Relaxed structures from a DFT study of Ti on Hf's site in HfO2 (Pca21)

They can include metastable forms and reference structures, such as a clean host or a free molecule. Learned potentials proposed many of the starting structures, and made any amorphous part.

A periodic cell (Hf47O96Ti, charge -2, net moment 2 μB), relaxed in HSE06:
144
Lattice="-5.2461 -10.0602 5.0588 -5.2461 5.0301 -10.1176 5.2461 -5.0301 -10.1176" pbc="T T T"
Hf -0.177 -1.136 -17.739
O -1.414 -4.846 -16.442
O -1.4 0.2 -16.428
O -0.706 -2.165 -15.89
Hf -2.47 -6.222 -15.18
Hf 0.167 -3.851 -15.175
Hf -2.443 -1.17 -15.172
O -3.84 -5.217 -13.915
O -1.212 -4.83 -13.904
O -3.834 -0.186 -13.907
O -1.212 0.19 -13.904
O -1.912 -7.205 -13.37
O -4.542 -2.862 -13.358
O 0.693 -2.863 -13.366
O -1.926 -2.165 -13.356
O -4.513 -7.884 -13.258
Hf -2.829 -8.896 -12.655
Hf -5.415 -6.226 -12.644
Hf -0.179 -6.207 -12.647
Hf -2.797 -3.862 -12.647
Hf 2.461 -3.869 -12.635
Hf -0.167 -1.175 -12.644
Hf -2.801 1.182 -12.629
O -4.037 -10.255 -11.36
O -1.407 -9.87 -11.382
O -4.032 -5.224 -11.38
O 1.184 -5.215 -11.383
O 3.78 -4.918 -11.437
O -1.421 -4.846 -11.38
O -4.035 -0.2 -11.38
O -1.407 0.183 -11.385
O -3.308 -7.914 -10.784
O -5.943 -7.184 -10.805
O -0.703 -7.197 -10.825
O -3.328 -2.869 -10.829
O 1.899 -2.871 -10.832
O -5.945 -2.175 -10.841
O -0.711 -2.17 -10.837
O -3.308 2.128 -10.794
Hf -2.45 -11.23 -10.116
Hf -5.074 -8.885 -10.11
Hf 0.172 -8.897 -10.107
Hf -2.455 -6.212 -10.11
Hf 2.806 -6.183 -10.111
Hf -5.085 -3.866 -10.113
Hf 0.161 -3.862 -10.118
Hf -2.456 -1.174 -10.118
Hf -5.076 1.172 -10.101
O -3.841 -5.224 -8.851
O 1.37 -5.236 -8.857
O -6.46 -4.854 -8.854
O -1.229 -4.839 -8.85
O -6.453 0.174 -8.851
O -1.217 0.185 -8.864
O -3.84 -10.252 -8.847
O -1.214 -9.882 -8.844
O 3.947 -4.852 -8.829
O -3.835 -0.205 -8.847
O -1.931 -12.239 -8.32
O -4.549 -7.894 -8.289
O 0.696 -7.891 -8.296
O -7.172 -7.196 -8.292
O -1.92 -7.191 -8.289
O 3.334 -7.223 -8.313
O -4.536 -2.869 -8.303
O 0.704 -2.868 -8.309
O -7.14 -2.187 -8.325
O -1.915 -2.173 -8.311
O -4.558 2.146 -8.285
Hf -2.793 -8.89 -7.586
Hf 2.453 -8.888 -7.584
Hf -5.423 -6.199 -7.578
Hf -0.168 -6.198 -7.584
Hf -8.081 -3.853 -7.551
Hf -2.792 -3.859 -7.587
Hf 2.463 -3.875 -7.607
Hf -5.418 -1.181 -7.581
Hf -0.164 -1.173 -7.601
Hf -2.802 1.181 -7.588
Hf -0.185 -11.277 -7.535
O -9.179 -5.314 -6.356
O -4.031 -10.247 -6.328
O 1.204 -10.219 -6.328
O -1.415 -9.821 -6.316
O -4.017 -5.221 -6.324
O 1.224 -5.214 -6.323
O -6.616 -4.812 -6.323
O -1.4 -4.831 -6.321
O -4.03 -0.188 -6.32
O -1.405 0.184 -6.34
O -8.546 -2.8 -5.859
O -0.751 -12.183 -5.805
O -3.328 -7.883 -5.773
O 1.918 -7.88 -5.769
O -5.955 -7.194 -5.777
O -0.695 -7.179 -5.763
O -3.319 -2.861 -5.781
O 1.928 -2.863 -5.76
O -5.922 -2.151 -5.76
O -0.695 -2.167 -5.787
O -3.323 2.163 -5.769
Hf -2.418 -11.26 -5.065
Hf -5.075 -8.883 -5.06
Hf 0.164 -8.885 -5.059
Hf -7.723 -6.175 -5.064
Hf -2.447 -6.197 -5.055
Hf -5.074 -3.855 -5.059
Hf -2.442 -1.171 -5.055
Ti 0.205 -13.933 -5.011
Hf 0.183 -3.842 -5.045
O -3.848 -10.246 -3.802
O -1.214 -9.868 -3.793
O -3.834 -5.212 -3.795
O -6.468 -4.841 -3.802
O -1.209 -4.844 -3.793
O -3.834 -0.195 -3.792
O -1.211 0.196 -3.815
O -9.085 -5.294 -3.739
O -4.539 -7.887 -3.256
O -1.917 -7.202 -3.253
O -1.91 -2.183 -3.27
O -1.934 -12.211 -3.219
O -7.158 -7.21 -3.238
O -4.541 -2.862 -3.243
O 0.703 -2.858 -3.229
Hf -2.792 -8.899 -2.543
Hf -5.428 -6.202 -2.531
Hf -0.174 -6.205 -2.525
Hf -2.791 -3.846 -2.517
Hf -0.163 -1.135 -2.491
O -4.026 -10.254 -1.281
O -1.412 -9.864 -1.26
O -4.039 -5.223 -1.266
O -1.416 -4.855 -1.262
O -3.325 -7.891 -0.747
O -5.957 -7.201 -0.733
O -3.333 -2.86 -0.72
O -0.703 -2.193 -0.715
Hf -2.454 -11.227 0.009
Hf -5.072 -8.887 -0.016
Hf -2.457 -6.216 0.013
O -3.855 -10.237 1.24
O -3.817 -5.201 1.258
O -4.529 -7.862 1.745

A periodic cell (Hf47O96Ti, charge -1, net moment 1 μB), relaxed in HSE06:
144
Lattice="-5.2461 -10.0602 5.0588 -5.2461 5.0301 -10.1176 5.2461 -5.0301 -10.1176" pbc="T T T"
Hf -0.168 -1.172 -17.713
O -1.408 0.187 -16.453
O -1.405 -4.839 -16.439
O -0.702 -2.169 -15.904
Hf -2.449 -6.201 -15.171
Hf 0.178 -3.847 -15.166
Hf -2.447 -1.171 -15.172
O -3.835 -5.215 -13.909
O -1.21 -4.845 -13.91
O -3.835 -0.191 -13.911
O -1.21 0.192 -13.93
O -4.542 -7.89 -13.369
O -1.917 -7.203 -13.366
O -4.542 -2.861 -13.364
O 0.703 -2.856 -13.357
O -1.914 -2.175 -13.378
Hf -2.792 -8.895 -12.652
Hf -5.422 -6.201 -12.647
Hf -0.173 -6.204 -12.64
Hf 2.446 -3.851 -12.642
Hf -2.792 -3.846 -12.635
Hf -0.167 -1.142 -12.617
Hf -2.786 1.165 -12.638
O -4.029 -10.252 -11.39
O -1.41 -9.865 -11.377
O -4.036 -5.22 -11.379
O 1.212 -5.221 -11.381
O -1.414 -4.849 -11.378
O 3.837 -4.843 -11.388
O -4.05 -0.184 -11.382
O -1.443 0.148 -11.424
O -3.326 -7.89 -10.848
O -5.953 -7.202 -10.845
O -0.703 -7.199 -10.829
O -3.331 -2.856 -10.836
O 1.926 -2.874 -10.824
O -5.95 -2.167 -10.827
O -0.706 -2.183 -10.835
O -3.345 2.163 -10.833
Hf -2.451 -11.231 -10.112
Hf -5.072 -8.888 -10.125
Hf 0.165 -8.892 -10.112
Hf -2.458 -6.21 -10.104
Hf 2.79 -6.2 -10.117
Hf -5.074 -3.861 -10.106
Hf 0.17 -3.855 -10.109
Hf -2.438 -1.149 -10.123
Hf -5.083 1.173 -10.116
O -3.842 -10.244 -8.86
O 4.03 -4.84 -8.861
O -3.85 -0.194 -8.856
O -1.232 0.216 -8.878
O -1.214 -9.877 -8.849
O -3.828 -5.211 -8.849
O 1.409 -5.22 -8.85
O -6.455 -4.854 -8.841
O -1.211 -4.842 -8.849
O -6.467 0.188 -8.849
O -1.919 -12.228 -8.3
O -4.535 -7.881 -8.335
O 0.705 -7.893 -8.302
O -7.171 -7.204 -8.31
O -1.919 -7.202 -8.296
O 3.329 -7.2 -8.312
O -4.543 -2.861 -8.296
O 0.702 -2.853 -8.307
O -7.164 -2.171 -8.3
O -1.916 -2.163 -8.307
O -4.542 2.167 -8.308
Hf -0.172 -11.235 -7.582
Hf -2.822 -8.891 -7.555
Hf 2.453 -8.886 -7.584
Hf -0.176 -6.206 -7.579
Hf -8.036 -3.865 -7.582
Hf -2.791 -3.852 -7.583
Hf 2.447 -3.847 -7.585
Hf -5.414 -1.171 -7.583
Hf -0.175 -1.136 -7.625
Hf -2.784 1.167 -7.602
Hf -5.425 -6.241 -7.547
O -4.002 -10.267 -6.325
O 1.222 -10.251 -6.322
O -1.392 -9.864 -6.323
O -9.277 -5.22 -6.33
O -4.035 -5.219 -6.318
O 1.21 -5.214 -6.322
O -6.655 -4.846 -6.313
O -1.416 -4.847 -6.321
O -4.025 -0.187 -6.324
O -1.401 0.196 -6.332
O -0.707 -12.227 -5.776
O -3.33 -7.9 -5.77
O 1.919 -7.889 -5.779
O -5.971 -7.238 -5.77
O -0.701 -7.197 -5.767
O -8.57 -2.861 -5.775
O -3.328 -2.86 -5.772
O 1.922 -2.864 -5.771
O -5.948 -2.168 -5.774
O -0.705 -2.164 -5.787
O -3.32 2.166 -5.769
Hf 0.172 -13.916 -5.061
Hf -2.473 -11.215 -5.065
Hf 0.172 -8.888 -5.055
Hf -7.674 -6.234 -5.052
Hf -2.466 -6.221 -5.053
Hf -5.076 -3.859 -5.053
Hf 0.164 -3.848 -5.056
Hf -2.445 -1.172 -5.062
Ti -5.029 -8.866 -5.009
O -3.848 -10.239 -3.801
O -1.22 -9.868 -3.797
O -9.086 -5.22 -3.802
O -3.834 -5.213 -3.793
O -6.455 -4.842 -3.791
O -1.214 -4.838 -3.791
O -3.835 -0.189 -3.793
O -1.213 0.188 -3.799
O -1.922 -2.167 -3.25
O -1.925 -12.222 -3.242
O -4.529 -7.882 -3.22
O -7.178 -7.179 -3.217
O -1.915 -7.196 -3.241
O -4.543 -2.86 -3.243
O 0.696 -2.859 -3.25
Hf -2.812 -8.885 -2.537
Hf -5.41 -6.218 -2.527
Hf -0.172 -6.203 -2.526
Hf -2.794 -3.857 -2.526
Hf -0.169 -1.173 -2.528
O -4.031 -10.252 -1.269
O -1.408 -9.868 -1.263
O -4.031 -5.22 -1.262
O -1.416 -4.842 -1.262
O -3.323 -7.897 -0.704
O -5.943 -7.191 -0.701
O -3.33 -2.861 -0.715
O -0.712 -2.168 -0.722
Hf -2.448 -11.232 0.001
Hf -5.071 -8.887 0.001
Hf -2.452 -6.208 0.006
O -3.836 -10.249 1.26
O -3.838 -5.22 1.267
O -4.54 -7.895 1.818

A periodic cell (Hf47O96Ti, charge +1, net moment 1 μB), relaxed in HSE06:
144
Lattice="-5.2461 -10.0602 5.0588 -5.2461 5.0301 -10.1176 5.2461 -5.0301 -10.1176" pbc="T T T"
Hf -0.175 -1.171 -17.692
O -1.412 -4.842 -16.442
O -1.418 0.191 -16.43
O -0.74 -2.174 -15.873
Hf -2.44 -6.201 -15.154
Hf 0.151 -3.863 -15.171
Hf -2.496 -1.18 -15.208
O -3.774 -5.146 -13.864
O -1.207 -4.864 -13.906
O -3.851 -0.196 -13.906
O -1.227 0.061 -13.895
O -4.524 -7.871 -13.386
O -1.914 -7.212 -13.36
O 0.632 -2.852 -13.354
O -2.182 -2.383 -13.363
O -4.417 -2.823 -13.321
Hf -0.173 -6.202 -12.652
Hf -2.795 -8.89 -12.639
Hf -5.402 -6.212 -12.633
Ti -2.795 -3.982 -12.569
Hf 2.442 -3.856 -12.641
Hf -0.124 -1.151 -12.585
Hf -2.796 1.172 -12.631
O -4.043 -10.25 -11.369
O -1.41 -9.868 -11.38
O -4.018 -5.211 -11.399
O 1.187 -5.198 -11.378
O -1.47 -4.818 -11.433
O 3.822 -4.837 -11.384
O -4.028 -0.183 -11.365
O -1.414 0.177 -11.377
O -3.296 -2.915 -10.875
O -5.938 -2.164 -10.851
O -3.346 -7.898 -10.829
O -5.945 -7.207 -10.84
O -0.714 -7.18 -10.835
O 1.911 -2.838 -10.844
O -0.706 -2.162 -10.838
O -3.325 2.175 -10.838
Hf -2.455 -11.236 -10.113
Hf -5.087 -8.904 -10.094
Hf 0.165 -8.88 -10.117
Hf -2.463 -6.208 -10.121
Hf 2.791 -6.2 -10.111
Hf -5.064 -3.85 -10.122
Hf 0.169 -3.842 -10.107
Hf -2.462 -1.204 -10.114
Hf -5.067 1.193 -10.094
O -1.212 -9.873 -8.85
O -3.842 -5.227 -8.859
O 1.412 -5.211 -8.85
O -6.455 -4.851 -8.853
O -1.213 -4.847 -8.878
O -6.456 0.188 -8.855
O -1.201 0.182 -8.852
O -3.829 -10.249 -8.84
O 4.037 -4.836 -8.846
O -3.827 -0.184 -8.847
O -1.935 -12.228 -8.3
O -4.55 -7.912 -8.295
O 0.705 -7.892 -8.32
O -7.146 -7.238 -8.329
O -1.92 -7.194 -8.309
O 3.33 -7.2 -8.307
O 0.716 -2.852 -8.315
O -4.523 -2.849 -8.333
O -7.154 -2.175 -8.316
O -1.906 -2.18 -8.314
O -4.539 2.175 -8.295
Hf -0.173 -11.245 -7.593
Hf -2.782 -8.877 -7.586
Hf 2.457 -8.891 -7.597
Hf -5.414 -6.206 -7.586
Hf -0.165 -6.205 -7.597
Hf -8.036 -3.856 -7.581
Hf -2.792 -3.861 -7.59
Hf 2.46 -3.848 -7.587
Hf -5.411 -1.174 -7.584
Hf -0.164 -1.167 -7.585
Hf -2.789 1.172 -7.575
O 1.214 -10.267 -6.311
O -4.028 -10.241 -6.32
O -1.397 -9.866 -6.317
O -9.279 -5.218 -6.321
O -4.025 -5.222 -6.329
O 1.221 -5.22 -6.324
O -6.651 -4.849 -6.326
O -1.398 -4.847 -6.335
O -4.032 -0.191 -6.319
O -1.405 0.189 -6.323
O -0.703 -12.232 -5.781
O -3.318 -7.89 -5.774
O 1.888 -7.886 -5.821
O -5.951 -7.202 -5.777
O -0.691 -7.206 -5.782
O -8.568 -2.861 -5.777
O -3.326 -2.862 -5.787
O 1.916 -2.859 -5.78
O -5.95 -2.172 -5.781
O -0.705 -2.164 -5.781
O -3.341 2.171 -5.766
Hf 0.179 -13.916 -5.058
Hf 0.187 -8.906 -5.097
Hf -2.439 -6.204 -5.062
Hf -5.073 -3.861 -5.06
Hf 0.171 -3.84 -5.061
Hf -2.456 -1.169 -5.055
Hf -2.433 -11.238 -5.046
Hf -5.073 -8.871 -5.037
Hf -7.695 -6.2 -5.048
O -3.808 -10.236 -3.794
O -1.153 -9.858 -3.783
O -9.084 -5.219 -3.784
O -3.827 -5.226 -3.794
O -6.455 -4.845 -3.793
O -1.227 -4.817 -3.798
O -3.836 -0.175 -3.791
O -1.213 0.194 -3.794
O -1.828 -7.225 -3.263
O -4.539 -2.855 -3.261
O -1.908 -12.219 -3.248
O -4.51 -7.876 -3.247
O -7.152 -7.207 -3.247
O 0.703 -2.866 -3.242
O -1.92 -2.159 -3.247
Hf -2.777 -8.884 -2.519
Hf -5.413 -6.2 -2.52
Hf -0.19 -6.116 -2.5
Hf -2.807 -3.84 -2.531
Hf -0.172 -1.17 -2.525
O -4.021 -10.245 -1.268
O -1.396 -9.872 -1.262
O -4.03 -5.21 -1.262
O -1.405 -4.831 -1.268
O -3.321 -7.885 -0.726
O -5.951 -7.2 -0.714
O -3.337 -2.847 -0.726
O -0.705 -2.162 -0.712
Hf -2.445 -11.232 0.004
Hf -5.073 -8.89 0.003
Hf -2.451 -6.206 0.01
O -3.832 -10.255 1.267
O -3.837 -5.221 1.266
O -4.538 -7.892 1.806

A periodic cell (Hf47O96Ti, charge +2, net moment 2 μB), relaxed in HSE06:
144
Lattice="-5.2461 -10.0602 5.0588 -5.2461 5.0301 -10.1176 5.2461 -5.0301 -10.1176" pbc="T T T"
Hf -0.182 -1.167 -17.692
O -1.416 -4.853 -16.439
O -1.42 0.196 -16.429
O -0.749 -2.176 -15.88
Hf -2.446 -6.233 -15.187
Hf 0.14 -3.859 -15.171
Hf -2.502 -1.18 -15.222
O -3.793 -5.196 -13.899
O -1.256 -4.848 -13.893
O -3.856 -0.206 -13.909
O -1.234 0.047 -13.891
O -4.536 -7.881 -13.383
O -1.922 -7.208 -13.366
O 0.609 -2.852 -13.351
O -2.171 -2.401 -13.384
O -4.352 -2.853 -13.278
Ti -2.776 -4.07 -12.712
Hf -2.802 -8.892 -12.64
Hf -5.415 -6.23 -12.622
Hf -0.178 -6.218 -12.647
Hf 2.427 -3.858 -12.637
Hf -0.113 -1.143 -12.579
Hf -2.802 1.169 -12.642
O -4.043 -10.252 -11.366
O -1.408 -9.861 -11.376
O -4.026 -5.172 -11.417
O 1.164 -5.193 -11.376
O -1.514 -4.788 -11.427
O 3.805 -4.846 -11.383
O -3.986 -0.226 -11.354
O -1.37 0.234 -11.374
O -3.291 -2.857 -10.891
O -5.867 -2.199 -10.855
O -3.359 -7.89 -10.835
O -5.95 -7.206 -10.824
O -0.718 -7.171 -10.836
O 1.888 -2.83 -10.845
O -0.749 -2.152 -10.835
O -3.323 2.156 -10.834
Hf -2.453 -11.229 -10.109
Hf -5.091 -8.909 -10.09
Hf 0.167 -8.883 -10.118
Hf -2.471 -6.211 -10.123
Hf 2.779 -6.206 -10.108
Hf -5.14 -3.921 -10.083
Hf 0.155 -3.834 -10.105
Hf -2.397 -1.054 -10.068
Hf -5.067 1.192 -10.091
O -3.852 -5.223 -8.87
O 1.397 -5.211 -8.855
O -1.226 -4.843 -8.88
O -6.448 0.176 -8.853
O -3.831 -10.248 -8.836
O -1.212 -9.876 -8.847
O -6.476 -4.874 -8.837
O 4.023 -4.84 -8.846
O -3.821 -0.162 -8.825
O -1.191 0.203 -8.842
O -1.948 -12.23 -8.297
O -4.553 -7.918 -8.286
O 0.701 -7.895 -8.321
O -7.149 -7.247 -8.32
O -1.924 -7.194 -8.314
O 3.321 -7.2 -8.305
O -4.531 -2.864 -8.336
O 0.708 -2.851 -8.314
O -7.149 -2.192 -8.321
O -1.912 -2.174 -8.334
O -4.548 2.181 -8.295
Hf -0.179 -11.253 -7.59
Hf -2.775 -8.879 -7.587
Hf 2.453 -8.893 -7.594
Hf -5.416 -6.225 -7.563
Hf -0.171 -6.206 -7.603
Hf -8.053 -3.867 -7.578
Hf -2.798 -3.852 -7.584
Hf 2.45 -3.857 -7.592
Hf -5.405 -1.184 -7.581
Hf -0.162 -1.172 -7.568
Hf -2.8 1.2 -7.542
O 1.207 -10.27 -6.322
O -4.015 -10.243 -6.313
O -1.395 -9.864 -6.309
O -9.291 -5.228 -6.317
O -4.023 -5.223 -6.332
O 1.217 -5.226 -6.328
O -6.66 -4.85 -6.322
O -1.4 -4.847 -6.334
O -4.043 -0.186 -6.31
O -1.414 0.186 -6.319
O -0.714 -12.239 -5.781
O -3.311 -7.884 -5.776
O 1.884 -7.898 -5.815
O -5.943 -7.183 -5.753
O -0.688 -7.204 -5.776
O -8.584 -2.873 -5.786
O -3.335 -2.857 -5.792
O 1.904 -2.869 -5.782
O -5.954 -2.18 -5.78
O -0.715 -2.17 -5.782
O -3.357 2.175 -5.751
Hf 0.162 -13.927 -5.055
Hf 0.174 -8.91 -5.099
Hf -2.434 -6.197 -5.058
Hf -5.076 -3.871 -5.059
Hf 0.16 -3.85 -5.062
Hf -2.435 -11.239 -5.041
Hf -5.039 -8.848 -5.035
Hf -7.704 -6.201 -5.042
Hf -2.467 -1.168 -5.05
O -3.809 -10.233 -3.787
O -1.152 -9.864 -3.77
O -9.093 -5.22 -3.783
O -3.827 -5.223 -3.795
O -6.463 -4.842 -3.791
O -1.226 -4.827 -3.796
O -3.863 -0.177 -3.787
O -1.227 0.194 -3.793
O -1.811 -7.235 -3.261
O -4.543 -2.859 -3.255
O -1.916 -12.224 -3.242
O -4.5 -7.868 -3.239
O -7.159 -7.199 -3.236
O 0.7 -2.875 -3.239
O -1.927 -2.166 -3.249
Hf -2.776 -8.885 -2.513
Hf -5.415 -6.194 -2.518
Hf -0.174 -6.142 -2.514
Hf -2.802 -3.85 -2.526
Hf -0.186 -1.177 -2.524
O -4.032 -10.246 -1.26
O -4.023 -5.216 -1.262
O -1.383 -4.86 -1.269
O -1.42 -9.893 -1.244
O -3.302 -7.89 -0.714
O -5.957 -7.203 -0.715
O -3.34 -2.854 -0.729
O -0.713 -2.174 -0.711
Hf -2.472 -11.256 0.011
Hf -5.081 -8.89 0.008
Hf -2.445 -6.207 0.018
O -3.847 -10.264 1.272
O -3.83 -5.226 1.258
O -4.544 -7.896 1.806

A periodic cell (Hf47O96Ti, charge +1, net moment 1 μB), relaxed in HSE06:
144
Lattice="-5.2461 -10.0602 5.0588 -5.2461 5.0301 -10.1176 5.2461 -5.0301 -10.1176" pbc="T T T"
Hf -0.175 -1.173 -17.691
O -1.412 -4.844 -16.441
O -1.418 0.189 -16.429
O -0.74 -2.176 -15.872
Hf -2.44 -6.202 -15.153
Hf 0.151 -3.866 -15.17
Hf -2.495 -1.182 -15.207
O -3.774 -5.147 -13.863
O -1.206 -4.866 -13.906
O -3.851 -0.198 -13.906
O -1.227 0.059 -13.895
O -4.524 -7.872 -13.386
O -1.914 -7.214 -13.359
O 0.632 -2.854 -13.353
O -2.182 -2.385 -13.362
O -4.418 -2.825 -13.32
Hf -0.173 -6.204 -12.651
Hf -2.795 -8.892 -12.638
Hf -5.402 -6.214 -12.632
Ti -2.795 -3.982 -12.568
Hf 2.443 -3.858 -12.64
Hf -0.125 -1.153 -12.584
Hf -2.796 1.17 -12.631
O -4.043 -10.252 -11.369
O -1.41 -9.87 -11.38
O -4.018 -5.213 -11.398
O 1.188 -5.199 -11.377
O -1.47 -4.819 -11.432
O 3.822 -4.839 -11.384
O -4.028 -0.185 -11.364
O -1.414 0.176 -11.376
O -3.296 -2.917 -10.874
O -5.938 -2.165 -10.851
O -3.346 -7.9 -10.828
O -5.944 -7.209 -10.839
O -0.714 -7.181 -10.834
O 1.911 -2.84 -10.843
O -0.705 -2.164 -10.837
O -3.325 2.173 -10.838
Hf -2.455 -11.238 -10.113
Hf -5.087 -8.906 -10.093
Hf 0.165 -8.882 -10.116
Hf -2.463 -6.21 -10.121
Hf 2.792 -6.202 -10.111
Hf -5.064 -3.852 -10.121
Hf 0.169 -3.844 -10.107
Hf -2.462 -1.205 -10.113
Hf -5.067 1.192 -10.093
O -3.842 -5.229 -8.858
O -6.455 -4.853 -8.852
O -1.213 -4.849 -8.878
O -6.456 0.186 -8.854
O -1.201 0.18 -8.851
O -3.829 -10.251 -8.839
O -1.212 -9.875 -8.85
O 1.412 -5.212 -8.849
O 4.037 -4.838 -8.845
O -3.827 -0.186 -8.846
O -1.935 -12.23 -8.299
O -4.55 -7.914 -8.294
O 0.705 -7.894 -8.319
O -7.146 -7.24 -8.328
O -1.92 -7.196 -8.308
O 3.33 -7.201 -8.306
O -4.523 -2.851 -8.332
O 0.716 -2.855 -8.314
O -7.155 -2.177 -8.315
O -1.906 -2.182 -8.313
O -4.539 2.173 -8.294
Hf -0.173 -11.247 -7.592
Hf -2.782 -8.879 -7.585
Hf 2.457 -8.893 -7.596
Hf -5.414 -6.208 -7.585
Hf -0.165 -6.207 -7.596
Hf -8.035 -3.858 -7.58
Hf -2.792 -3.863 -7.589
Hf 2.46 -3.85 -7.586
Hf -5.411 -1.176 -7.583
Hf -0.164 -1.169 -7.584
Hf -2.789 1.17 -7.574
O 1.215 -10.269 -6.31
O -4.028 -10.243 -6.319
O -1.396 -9.868 -6.317
O -9.279 -5.22 -6.32
O -4.024 -5.224 -6.328
O 1.221 -5.222 -6.323
O -6.651 -4.851 -6.325
O -1.398 -4.849 -6.334
O -4.032 -0.192 -6.319
O -1.404 0.188 -6.322
O -0.703 -12.233 -5.78
O -3.318 -7.892 -5.774
O 1.888 -7.888 -5.82
O -5.95 -7.203 -5.776
O -0.691 -7.208 -5.781
O -8.568 -2.863 -5.776
O -3.326 -2.864 -5.786
O 1.917 -2.861 -5.78
O -5.95 -2.174 -5.781
O -0.705 -2.166 -5.78
O -3.341 2.169 -5.765
Hf 0.179 -13.918 -5.057
Hf 0.186 -8.908 -5.096
Hf -2.439 -6.206 -5.062
Hf -5.072 -3.863 -5.06
Hf 0.171 -3.843 -5.06
Hf -2.456 -1.171 -5.054
Hf -2.433 -11.24 -5.046
Hf -5.073 -8.873 -5.037
Hf -7.695 -6.201 -5.047
O -3.808 -10.238 -3.794
O -1.153 -9.86 -3.783
O -9.084 -5.221 -3.784
O -3.827 -5.228 -3.793
O -6.455 -4.846 -3.792
O -1.228 -4.819 -3.798
O -3.836 -0.177 -3.79
O -1.213 0.192 -3.793
O -1.828 -7.227 -3.262
O -4.539 -2.857 -3.26
O -1.908 -12.221 -3.247
O -4.51 -7.878 -3.246
O -7.152 -7.209 -3.246
O 0.703 -2.868 -3.241
O -1.92 -2.161 -3.246
Hf -2.777 -8.886 -2.518
Hf -5.413 -6.202 -2.52
Hf -0.19 -6.118 -2.499
Hf -2.807 -3.842 -2.53
Hf -0.172 -1.172 -2.525
O -4.021 -10.247 -1.267
O -1.396 -9.874 -1.261
O -4.03 -5.212 -1.262
O -1.405 -4.833 -1.267
O -3.32 -7.887 -0.726
O -5.951 -7.201 -0.713
O -3.337 -2.849 -0.725
O -0.705 -2.164 -0.711
Hf -2.445 -11.234 0.005
Hf -5.073 -8.892 0.004
Hf -2.451 -6.208 0.01
O -3.832 -10.256 1.267
O -3.837 -5.223 1.267
O -4.538 -7.894 1.807
